Relaxed structures: Pnna SnWO4(010) on P3121 GeO2(10-10)

1 cell of SnWO4(010) on 1 of GeO2(10-10), with [001] along [1-210]; the film is strained by +1.6% and −1.1% in the plane and +0.3% along its normal. The learned potential PET-MAD placed the film on the substrate, for up to three pairs of terminations. DFT then relaxed up to 6 Å on each side of the interface, with the rest of the substrate held and the rest of the film rigid, and the same atoms of each slab alone.

The interface (15 Ge, 62 O, 8 Sn and 8 W atoms), relaxed in r2SCAN+rVV10:
93
Lattice="4.9275 0 0 0 5.6507 0 0 0 57.6" pbc="T T F"
O 3.441 0.476 6.893
O 3.991 3.279 6.858
Ge 4.143 1.817 7.795
Ge 3.369 4.616 7.781
O 0.864 1.375 8.144
O 1.721 4.321 8.273
Ge 0.915 5.577 9.159
O 3.461 2.227 9.334
O 4.221 4.967 9.314
O 1.617 0.401 10.665
Ge 2.655 1.804 10.816
O 1.708 3.222 11.163
O 3.76 1.395 12.118
O 4.369 4.255 12.47
Ge 1.1 3.767 12.704
Ge 3.564 0 13.161
O 1.905 5.162 13.395
O 1.296 2.372 13.747
O 4.19 0.488 14.714
Ge 0.264 1.884 15.066
O 4.19 3.279 15.418
O 1.296 1.395 16.386
O 1.905 4.255 16.737
Ge 3.564 3.767 16.971
Ge 1.1 0 17.428
O 4.369 5.162 17.662
O 3.76 2.372 18.014
O 1.726 0.488 18.982
Ge 2.727 1.884 19.333
O 1.726 3.279 19.685
O 3.76 1.395 20.653
O 4.369 4.255 21.005
Ge 1.1 3.767 21.239
Ge 3.566 0.003 21.694
O 1.914 5.152 21.936
O 1.304 2.36 22.256
O 4.191 0.491 23.243
Ge 0.341 1.818 23.605
O 4.368 3.243 24.094
O 1.486 1.206 24.77
Ge 3.825 3.682 25.699
O 2.123 4.136 25.661
Ge 1.324 0.017 26.057
O 4.578 5.177 26.255
O 4.117 2.307 26.716
Sn 2.709 1.394 27.8
O 2.461 2.969 28.939
O 3.666 0.184 28.996
O 0.86 1.412 30.169
O 0.487 4.304 30.178
W 4.396 0.426 30.712
W 1.833 3.269 30.685
O 3.301 1.749 31.214
O 2.982 4.541 31.212
O 1.134 2.815 32.373
O 0.146 5.645 32.427
Sn 1.74 0.875 33.596
Sn 4.487 3.703 33.594
O 0.167 1.723 34.828
O 1.138 4.542 34.827
O 3.085 0.216 35.965
O 3.145 3.038 35.968
W 4.349 1.343 36.524
W 1.882 4.167 36.522
O 0.694 0.225 37.085
O 0.609 3.052 37.089
O 3.601 1.713 38.224
O 2.633 4.547 38.222
Sn 2.024 0.851 39.444
Sn 4.202 3.679 39.446
O 3.596 0.01 40.679
O 2.634 2.828 40.678
O 0.683 1.51 41.81
O 0.625 4.338 41.806
W 4.346 0.385 42.373
W 1.884 3.209 42.372
O 3.079 1.504 42.943
O 3.154 4.327 42.939
O 0.171 0.004 44.072
O 1.13 2.837 44.071
Sn 1.74 0.875 45.296
Sn 4.487 3.703 45.294
O 0.178 1.765 46.535
O 1.144 4.578 46.464
O 2.877 2.75 47.587
O 3.252 5.603 47.614
W 4.376 1.235 48.198
W 1.899 4.119 48.154
O 0.799 0.225 48.737
O 0.415 3.194 48.782
O 2.684 4.302 49.805
O 3.695 1.623 49.855
Sn 4.326 3.429 50.716

The strained slab of Pnna SnWO4(010) alone (32 O, 8 Sn and 8 W atoms), relaxed in r2SCAN+rVV10:
48
Lattice="4.9275 0 0 0 5.6507 0 0 0 35.84" pbc="T T F"
Sn 1.884 1.138 6.671
O 3.542 0.273 7.549
O 2.533 2.938 7.504
O 0.873 1.399 8.587
O 0.518 4.373 8.595
W 4.312 0.456 9.212
W 1.846 3.341 9.157
O 2.982 4.623 9.748
O 3.341 1.83 9.775
O 1.103 2.82 10.81
O 0.155 5.65 10.892
Sn 1.731 0.892 12.07
Sn 4.478 3.72 12.068
O 0.158 1.74 13.302
O 1.129 4.559 13.301
O 3.076 0.233 14.439
O 3.136 3.055 14.442
W 4.34 1.36 14.998
W 1.873 4.184 14.996
O 0.684 0.242 15.559
O 0.6 3.069 15.563
O 3.592 1.73 16.699
O 2.624 4.564 16.696
Sn 2.015 0.868 17.918
Sn 4.193 3.697 17.92
O 3.587 0.027 19.153
O 2.625 2.845 19.152
O 0.674 1.527 20.284
O 0.616 4.355 20.281
W 4.337 0.402 20.847
W 1.875 3.226 20.846
O 3.07 1.521 21.417
O 3.145 4.345 21.413
O 0.162 0.021 22.546
O 1.121 2.854 22.545
Sn 1.731 0.892 23.77
Sn 4.478 3.72 23.768
O 1.135 4.595 24.938
O 0.169 1.782 25.009
O 2.868 2.767 26.061
O 3.243 5.62 26.088
W 1.89 4.136 26.628
W 4.367 1.252 26.673
O 0.79 0.242 27.211
O 0.406 3.212 27.256
O 3.685 1.64 28.329
O 2.675 4.319 28.279
Sn 4.317 3.446 29.19
